Relaxed point defects in ZnS (P63mc)

Each is one defect in a periodic cell, named by the atoms that it adds and removes. Nearby atoms may have rearranged, and its site needn't be the most stable one. Unless it was free, the lattice is the bulk crystal's, which may come from another functional.

One interstitial N atom (NS24Zn24, atomic moments summing to 0.7 μB), relaxed in r2SCAN:
49
Lattice="7.6129 0 -6.2449 -3.8065 6.593 -6.2449 3.8065 6.593 6.2449" pbc="T T T"
Zn 3.848 4.409 -9.327
Zn 1.654 7.461 -9.335
Zn 5.751 7.805 -9.243
S 3.827 4.382 -6.995
S 1.887 7.665 -7.049
S 5.725 7.647 -6.932
Zn 3.806 8.773 -6.262
Zn 5.741 5.443 -6.168
Zn -1.934 5.502 -6.216
Zn 1.907 5.473 -6.238
Zn -0.004 8.788 -6.231
Zn 7.615 8.787 -6.224
Zn 5.718 12.053 -6.221
S 6.927 2.147 -4.322
S 3.697 2.161 -3.913
S 1.96 5.477 -3.911
S -1.934 5.61 -3.883
S 3.81 8.735 -3.917
S 0.065 8.795 -3.903
S 7.601 8.82 -3.9
S 5.677 11.939 -3.895
S 5.833 5.45 -3.848
N 8.248 2.591 -3.446
Zn -0.007 4.494 -3.16
Zn 3.89 4.36 -3.141
Zn 1.927 7.661 -3.118
Zn 5.723 7.656 -3.124
Zn 3.769 10.899 -3.098
Zn 0.048 10.987 -3.13
Zn 7.868 4.483 -3.04
S 9.412 7.622 -0.871
S 1.891 1.099 -0.786
S 0.018 4.42 -0.83
S 3.821 4.373 -0.805
S 1.897 7.693 -0.787
S 5.67 7.68 -0.785
S -0.001 10.974 -0.79
S 3.78 10.993 -0.763
S 7.61 4.394 -0.731
Zn -0.084 2.178 -0.32
Zn 1.933 5.487 -0.037
Zn 5.699 5.491 0.011
Zn 3.787 8.792 0.009
Zn 7.572 8.769 -0.003
S 5.738 5.493 2.344
S 2.039 5.586 2.281
S 3.78 8.866 2.342
Zn 1.887 7.738 3.054
Zn 5.627 7.683 3.122

One interstitial N atom (NS24Zn24, charge +2, atomic moments summing to 0.7 μB), loosely relaxed in r2SCAN:
49
Lattice="7.6129 0 -6.2449 -3.8065 6.593 -6.2449 3.8065 6.593 6.2449" pbc="T T T"
Zn 3.857 4.4 -9.314
Zn 1.45 7.342 -9.143
S 3.813 4.389 -6.996
S 1.882 7.664 -6.97
S 5.715 7.684 -6.969
Zn 1.902 5.451 -6.196
Zn 5.691 5.484 -6.203
Zn 3.82 8.771 -6.218
Zn 7.625 8.79 -6.219
Zn 5.731 12.032 -6.235
S 6.883 2.108 -4.373
S 3.82 2.222 -3.922
S 1.944 5.488 -3.882
S 5.789 5.468 -3.877
S -1.938 5.602 -3.896
S 3.81 8.739 -3.899
S 0.035 8.822 -3.887
S 7.614 8.815 -3.891
S 5.705 11.977 -3.9
N 8.091 2.508 -3.516
Zn -0.015 4.498 -3.165
Zn 3.86 4.434 -3.084
Zn 1.919 7.672 -3.092
Zn 5.732 7.679 -3.103
Zn 3.784 10.893 -3.085
Zn 0.062 11.012 -3.097
Zn 7.761 4.559 -3.014
Zn -1.794 7.752 -3.009
S 1.947 1.072 -0.807
S 3.822 4.386 -0.772
S -0.003 4.453 -0.811
S 9.473 7.627 -0.846
S 1.897 7.691 -0.768
S 5.698 7.68 -0.77
S 0.01 10.978 -0.774
S 3.804 10.983 -0.76
Zn 0.006 2.205 -0.705
S 7.612 4.372 -0.741
Zn 3.803 2.226 0.042
Zn 1.937 5.497 -0.027
Zn 5.705 5.493 0.012
Zn 3.8 8.783 -0.006
Zn 7.591 8.784 -0.046
Zn 1.896 12.057 0.022
S 1.992 5.52 2.309
S 5.761 5.491 2.341
S 3.828 8.849 2.356
Zn 1.898 7.711 3.02
Zn 5.693 7.667 3.087

One interstitial Fe atom (FeS24Zn24, charge +2, atomic moments summing to 3.8 μB), relaxed in r2SCAN:
49
Lattice="7.6129 0 -6.2449 -3.8065 6.593 -6.2449 3.8065 6.593 6.2449" pbc="T T T"
Fe 3.771 6.557 -11.42
S 3.822 4.372 -7.007
S 1.861 7.681 -7.014
S 5.711 7.719 -6.999
Zn 3.78 2.18 -6.199
Zn 1.948 5.502 -6.234
Zn 5.676 5.528 -6.232
Zn 3.779 8.742 -6.235
Zn -0.026 8.797 -6.201
Zn 7.631 8.776 -6.206
S 5.788 12.122 -3.964
S 3.778 2.205 -3.873
S 7.631 2.154 -3.946
S -1.926 5.541 -3.938
S 1.913 5.525 -3.915
S 5.69 5.488 -3.914
S 0.036 8.823 -3.88
S 3.84 8.776 -3.915
S 7.633 8.765 -3.881
Zn 1.881 1.104 -3.103
Zn 5.655 1.164 -3.059
Zn 0.075 4.383 -3.148
Zn 3.792 4.406 -3.101
Zn 7.597 4.462 -3.149
Zn 1.93 7.707 -3.101
Zn 5.726 7.672 -3.102
Zn 3.757 10.931 -3.148
Zn 7.654 10.901 -3.052
Zn -1.813 7.752 -3.046
S 7.5 4.323 -0.83
S 3.768 4.376 -0.775
S -0.01 4.52 -0.829
S 1.913 7.717 -0.773
S 5.726 7.662 -0.775
S 3.92 10.93 -0.836
S 1.831 1.065 -0.719
S 9.535 7.677 -0.734
S 0.012 11.015 -0.737
Zn 9.351 5.39 -0.157
Zn -0.034 2.406 -0.099
Zn 2.08 11.972 -0.096
Zn 1.927 5.535 0.014
Zn 5.648 5.485 0.014
Zn 3.833 8.741 0.015
S 1.916 5.483 2.352
S 5.732 5.513 2.353
S 3.797 8.796 2.353
Zn 3.83 4.42 3.13
Zn 1.921 7.673 3.134

One interstitial Fe atom (FeS24Zn24, charge +4, atomic moments summing to 2.2 μB), loosely relaxed in r2SCAN:
49
Lattice="7.6129 0 -6.2449 -3.8065 6.593 -6.2449 3.8065 6.593 6.2449" pbc="T T T"
Fe 4.001 6.468 -11.337
S 3.83 4.393 -7.02
S 1.833 7.703 -6.996
S 5.713 7.722 -7.026
Zn 7.504 2.35 -6.364
Zn 5.703 5.538 -6.26
Zn 3.778 8.737 -6.276
Zn 3.764 2.208 -6.205
Zn 1.982 5.534 -6.237
Zn 7.61 8.822 -6.21
S 7.589 1.933 -4.018
S 3.828 8.739 -3.953
S 5.918 12.219 -4.015
S 3.725 2.208 -3.878
S -1.86 5.485 -3.949
S 1.918 5.522 -3.922
S 5.674 5.476 -3.941
S 7.602 8.762 -3.902
S 0.04 8.848 -3.848
Zn 1.866 1.081 -3.068
Zn 0.146 4.334 -3.107
Zn 3.787 4.396 -3.094
Zn -1.782 7.733 -3.057
Zn 1.917 7.685 -3.093
Zn 5.712 7.666 -3.102
Zn 3.588 10.805 -3.101
Zn 7.646 10.879 -3.05
Zn 5.566 1.159 -3.025
Zn 7.601 4.704 -3.048
S 3.984 10.901 -0.854
S 7.515 4.341 -0.807
S 3.753 4.385 -0.776
S 0.002 4.483 -0.812
S 1.885 7.739 -0.774
S 5.716 7.655 -0.785
S 9.455 7.705 -0.808
S 1.834 1.067 -0.681
S 0.017 11.085 -0.682
Zn 2.167 11.974 -0.174
Zn 9.335 5.483 -0.129
Zn 5.642 5.488 0.009
Zn 1.919 5.553 0.004
Zn 3.835 8.724 0.019
Zn 3.773 2.239 0.081
S 1.923 5.491 2.336
S 5.722 5.506 2.348
S 3.804 8.786 2.338
Zn 1.905 7.697 3.104
Zn 3.816 4.441 3.169

One interstitial Fe atom (FeS24Zn24, atomic moments summing to 2.1 μB), relaxed in r2SCAN:
49
Lattice="7.6129 0 -6.2449 -3.8065 6.593 -6.2449 3.8065 6.593 6.2449" pbc="T T T"
Fe 3.784 6.596 -11.883
Zn 3.818 4.377 -9.328
Zn 1.894 7.704 -9.333
S 3.807 4.382 -6.997
S 1.891 7.68 -6.998
S 5.707 7.693 -6.992
Zn 3.819 2.176 -6.223
Zn 1.922 5.494 -6.219
Zn 5.683 5.503 -6.22
Zn -0.015 8.783 -6.219
Zn 3.796 8.756 -6.219
Zn 7.611 8.804 -6.219
S 3.817 2.207 -3.892
S 7.624 2.167 -3.882
S -1.917 5.514 -3.876
S 1.911 5.509 -3.886
S 5.708 5.494 -3.89
S 0.012 8.791 -3.887
S 3.825 8.79 -3.889
S 7.614 8.792 -3.889
S 5.748 12.104 -3.879
Zn 1.918 1.112 -3.101
Zn 0.006 4.4 -3.139
Zn 3.806 4.397 -3.101
Zn 7.619 4.391 -3.142
Zn -1.874 7.706 -3.077
Zn 1.917 7.706 -3.099
Zn 5.724 7.688 -3.097
Zn 9.515 7.694 -3.101
Zn 0.014 10.987 -3.102
Zn 3.82 10.995 -3.139
S 1.911 1.105 -0.785
S 7.545 4.349 -0.798
S 3.783 4.391 -0.768
S -0.007 4.463 -0.797
S 1.905 7.703 -0.766
S 5.711 7.677 -0.764
S 9.506 7.685 -0.786
S -0.006 10.978 -0.786
S 3.859 10.956 -0.795
Zn 0.002 2.339 -0.039
Zn 9.382 5.412 -0.037
Zn 1.913 5.517 0.021
Zn 5.674 5.49 0.018
Zn 3.816 8.766 0.02
Zn 2.017 12.02 -0.028
S 5.72 5.505 2.348
S 3.811 8.792 2.35
S 1.913 5.494 2.351

One interstitial Fe atom (FeS24Zn24, charge +1, atomic moments summing to 2.9 μB), relaxed in r2SCAN:
49
Lattice="7.6129 0 -6.2449 -3.8065 6.593 -6.2449 3.8065 6.593 6.2449" pbc="T T T"
Fe 3.81 6.594 -11.487
S 3.808 4.382 -7.006
S 1.887 7.686 -7.003
S 5.711 7.696 -7.007
Zn 3.785 2.191 -6.216
Zn 1.923 5.498 -6.229
Zn 5.683 5.505 -6.23
Zn 0.002 8.802 -6.214
Zn 3.8 8.758 -6.231
Zn 7.619 8.774 -6.215
S 3.8 2.213 -3.887
S 7.615 2.172 -3.91
S -1.918 5.513 -3.909
S 1.908 5.515 -3.904
S 5.703 5.488 -3.906
S 0.022 8.804 -3.885
S 3.829 8.786 -3.907
S 7.62 8.776 -3.886
S 5.741 12.101 -3.909
Zn 1.907 1.107 -3.122
Zn 5.668 1.128 -3.07
Zn 0.04 4.39 -3.141
Zn 3.798 4.408 -3.105
Zn 7.61 4.43 -3.14
Zn -1.851 7.724 -3.073
Zn 1.924 7.705 -3.104
Zn 5.718 7.678 -3.105
Zn 7.623 10.937 -3.074
Zn 3.789 10.967 -3.143
S 1.904 1.102 -0.77
S 3.783 4.389 -0.776
S 7.545 4.351 -0.807
S -0.009 4.466 -0.807
S 1.906 7.704 -0.774
S 5.715 7.674 -0.776
S 9.504 7.686 -0.767
S 3.87 10.949 -0.81
S 0 10.98 -0.768
Zn -0.007 2.326 -0.08
Zn 9.4 5.42 -0.076
Zn 2.02 12.022 -0.078
Zn 1.916 5.518 0.012
Zn 5.671 5.491 0.011
Zn 3.818 8.756 0.013
S 1.913 5.491 2.346
S 5.72 5.507 2.345
S 3.806 8.793 2.348
Zn 3.822 4.406 3.127
Zn 1.911 7.684 3.127

One interstitial Fe atom (FeS24Zn24, charge +3, atomic moments summing to 4.5 μB), loosely relaxed in r2SCAN:
49
Lattice="7.6129 0 -6.2449 -3.8065 6.593 -6.2449 3.8065 6.593 6.2449" pbc="T T T"
Fe 3.837 6.616 -11.112
S 3.815 4.373 -7.009
S 1.87 7.679 -7.007
S 5.711 7.707 -6.999
Zn 1.937 5.497 -6.237
Zn 5.676 5.513 -6.236
Zn 3.783 8.75 -6.245
S 7.62 2.12 -3.954
S -1.959 5.546 -3.959
S 5.803 12.135 -3.972
S 3.762 2.221 -3.893
S 1.913 5.537 -3.924
S 5.686 5.483 -3.922
S 7.625 8.745 -3.893
S 0.049 8.824 -3.895
S 3.841 8.776 -3.929
Zn 0.156 4.341 -3.117
Zn 3.789 4.415 -3.097
Zn 7.6 4.568 -3.105
Zn 1.938 7.709 -3.098
Zn 5.711 7.668 -3.1
Zn 3.688 10.894 -3.118
Zn 5.576 1.169 -3.027
Zn -1.754 7.772 -3.014
Zn 7.619 10.843 -3.03
S 7.526 4.336 -0.817
S 3.776 4.38 -0.78
S -0.013 4.5 -0.822
S 1.906 7.71 -0.78
S 5.722 7.668 -0.781
S 3.902 10.937 -0.825
S 1.855 1.079 -0.732
S 9.526 7.669 -0.747
S 0.006 11.003 -0.747
Zn -0.031 2.349 -0.181
Zn 9.398 5.406 -0.174
Zn 2.034 12.002 -0.183
Zn 3.792 2.216 0.03
Zn 1.931 5.53 0.001
Zn 5.654 5.491 0.002
Zn 3.824 8.738 0
Zn 0.02 8.771 0.028
Zn 7.582 8.77 0.027
S 1.924 5.478 2.339
S 5.728 5.517 2.34
S 3.794 8.795 2.339
Zn 3.833 4.42 3.121
Zn 1.923 7.672 3.115
Zn 5.687 7.695 3.122

One interstitial Co atom (CoS24Zn24, charge +3, atomic moments summing to 2 μB), loosely relaxed in r2SCAN:
49
Lattice="7.6129 0 -6.2449 -3.8065 6.593 -6.2449 3.8065 6.593 6.2449" pbc="T T T"
Co 3.856 6.616 -11.263
S 3.821 4.367 -7.009
S 1.857 7.686 -7.005
S 5.707 7.709 -7
Zn 1.951 5.506 -6.244
Zn 5.687 5.517 -6.236
Zn 3.776 8.762 -6.245
Zn 7.629 8.786 -6.212
S 5.797 12.132 -3.957
S 7.609 2.131 -3.939
S 3.759 2.207 -3.882
S -1.957 5.53 -3.943
S 1.917 5.528 -3.926
S 5.696 5.473 -3.925
S 0.038 8.816 -3.891
S 3.842 8.786 -3.928
S 7.62 8.752 -3.891
Zn 3.773 10.949 -3.152
Zn 0.084 4.385 -3.145
Zn 3.791 4.402 -3.103
Zn 7.614 4.473 -3.139
Zn 1.934 7.703 -3.108
Zn 5.71 7.661 -3.108
Zn 7.619 10.882 -3.05
Zn 0.025 11.003 -3.115
Zn 5.611 1.146 -3.044
Zn -1.796 7.752 -3.031
S 7.538 4.342 -0.828
S 3.774 4.381 -0.783
S -0.006 4.503 -0.832
S 1.908 7.716 -0.785
S 5.715 7.666 -0.789
S 9.522 7.685 -0.753
S 3.908 10.94 -0.832
S -0.001 11.004 -0.754
S 1.836 1.061 -0.717
Zn -0.038 2.373 -0.11
Zn 9.395 5.421 -0.103
Zn 2.042 11.965 -0.11
Zn 3.771 2.207 0.034
Zn 1.932 5.537 0.011
Zn 5.673 5.482 -0.002
Zn 3.833 8.75 0.01
Zn 7.587 8.77 0.04
S 1.928 5.486 2.339
S 5.732 5.512 2.336
S 3.791 8.802 2.342
Zn 1.913 7.675 3.136
Zn 5.675 7.685 3.152

One interstitial Co atom (CoS24Zn24, charge +1, atomic moments summing to 2 μB), relaxed in r2SCAN:
49
Lattice="7.6129 0 -6.2449 -3.8065 6.593 -6.2449 3.8065 6.593 6.2449" pbc="T T T"
Co 3.811 6.61 -11.722
Zn 3.816 4.353 -9.316
S 3.817 4.371 -7.002
S 1.874 7.679 -7.003
S 5.708 7.71 -7.005
Zn 3.804 2.175 -6.199
Zn 1.936 5.493 -6.225
Zn 5.674 5.52 -6.224
Zn 3.786 8.749 -6.223
Zn -0.02 8.787 -6.199
Zn 7.618 8.789 -6.206
S 3.798 2.201 -3.872
S 7.616 2.158 -3.921
S -1.934 5.52 -3.917
S 1.913 5.521 -3.901
S 5.697 5.486 -3.901
S 0.014 8.809 -3.873
S 3.835 8.784 -3.901
S 7.628 8.78 -3.877
S 5.76 12.111 -3.921
Zn 0.026 4.41 -3.155
Zn 3.815 10.975 -3.152
Zn 1.892 1.107 -3.106
Zn 5.68 1.122 -3.071
Zn 3.795 4.4 -3.099
Zn 7.606 4.408 -3.149
Zn -1.861 7.718 -3.074
Zn 1.923 7.712 -3.103
Zn 5.728 7.676 -3.102
Zn 0.023 11.007 -3.109
S 7.53 4.337 -0.811
S 3.775 4.378 -0.769
S -0.012 4.497 -0.816
S 1.907 7.717 -0.772
S 5.727 7.669 -0.771
S 9.533 7.668 -0.752
S 3.888 10.94 -0.813
S 0.002 11.008 -0.753
S 1.867 1.084 -0.749
Zn -0.015 2.382 -0.061
Zn 9.369 5.393 -0.053
Zn 1.921 5.53 0.014
Zn 5.663 5.486 0.013
Zn 3.829 8.75 0.016
Zn 2.053 11.993 -0.048
S 1.912 5.482 2.349
S 5.73 5.508 2.348
S 3.8 8.801 2.352
Zn 1.916 7.676 3.135

One interstitial Co atom (CoS24Zn24, atomic moments summing to 1 μB), loosely relaxed in r2SCAN:
49
Lattice="7.6129 0 -6.2449 -3.8065 6.593 -6.2449 3.8065 6.593 6.2449" pbc="T T T"
Zn 3.799 4.424 -9.358
Zn 1.907 7.678 -9.346
S 3.758 4.392 -7.023
S 1.875 7.685 -7.009
S 5.688 7.665 -6.896
Zn 7.474 2.164 -6.339
Zn 5.671 5.43 -6.207
Zn 1.863 5.497 -6.228
Zn -0.049 8.753 -6.174
Zn 3.752 8.789 -6.217
Zn 7.615 8.769 -6.202
Zn 5.682 12.077 -6.227
Co -2.299 7.495 -5.133
S 3.839 2.214 -3.943
S 7.615 2.158 -3.895
S -1.931 5.532 -3.893
S 1.916 5.504 -3.892
S 5.725 5.47 -3.88
S 3.848 8.795 -3.887
S 7.616 8.811 -3.887
S 5.693 12.086 -3.9
S 0.124 8.84 -3.838
Zn -0.007 4.438 -3.14
Zn 3.808 4.382 -3.104
Zn 7.644 4.36 -3.126
Zn 1.979 7.687 -3.079
Zn 5.738 7.676 -3.115
Zn 3.804 10.992 -3.112
Zn -1.735 7.802 -2.876
S 1.949 1.115 -0.961
S -0.046 4.372 -0.795
S 3.787 4.361 -0.775
S 7.595 4.37 -0.786
S 9.42 7.647 -0.836
S 1.879 7.651 -0.758
S 5.671 7.671 -0.781
S -0.072 10.936 -0.797
S 3.771 10.974 -0.779
Zn 1.823 12 -0.065
Zn 1.883 5.441 -0.008
Zn 5.687 5.463 -0.026
Zn 3.772 8.775 -0.014
Zn 7.569 8.785 -0.024
S 1.913 5.483 2.324
S 5.725 5.506 2.308
S 3.779 8.822 2.316
Zn 5.717 7.726 2.949
Zn 3.831 4.443 3.127
Zn 1.895 7.683 3.088

One interstitial Co atom (CoS24Zn24, charge +2, atomic moments summing to 2.8 μB), loosely relaxed in r2SCAN:
49
Lattice="7.6129 0 -6.2449 -3.8065 6.593 -6.2449 3.8065 6.593 6.2449" pbc="T T T"
Co 3.845 6.51 -11.413
S 3.849 4.392 -6.995
S 1.885 7.695 -7.004
S 5.737 7.731 -7.008
Zn 3.806 2.194 -6.206
Zn 1.967 5.515 -6.228
Zn 5.709 5.542 -6.229
Zn 0.009 8.825 -6.193
Zn 3.806 8.75 -6.229
S -1.942 5.552 -3.953
S 5.81 12.142 -3.954
S 7.634 2.143 -3.949
S 3.8 2.235 -3.88
S 1.923 5.544 -3.911
S 5.714 5.498 -3.912
S 0.051 8.846 -3.868
S 3.855 8.786 -3.914
S 7.645 8.776 -3.875
Zn 7.611 4.448 -3.15
Zn 3.795 10.946 -3.159
Zn 1.909 1.127 -3.123
Zn 5.658 1.172 -3.052
Zn 0.108 4.375 -3.139
Zn 3.809 4.429 -3.1
Zn 1.943 7.727 -3.097
Zn 5.738 7.682 -3.1
Zn -1.803 7.765 -3.053
Zn 7.644 10.909 -3.039
S 7.524 4.331 -0.827
S 3.782 4.399 -0.775
S 0.006 4.507 -0.827
S 1.926 7.731 -0.771
S 5.751 7.671 -0.776
S 3.942 10.942 -0.838
S 1.885 1.103 -0.744
S 9.556 7.682 -0.745
S 0.027 11.046 -0.717
Zn 0.003 2.377 -0.084
Zn 9.357 5.415 -0.13
Zn 2.113 12.023 -0.14
Zn 1.933 5.546 0.014
Zn 5.668 5.496 0.011
Zn 0.037 8.793 0.049
Zn 3.854 8.75 0.002
S 3.811 8.805 2.339
S 1.925 5.489 2.354
S 5.756 5.525 2.352
Zn 3.849 4.445 3.134
Zn 1.935 7.68 3.128
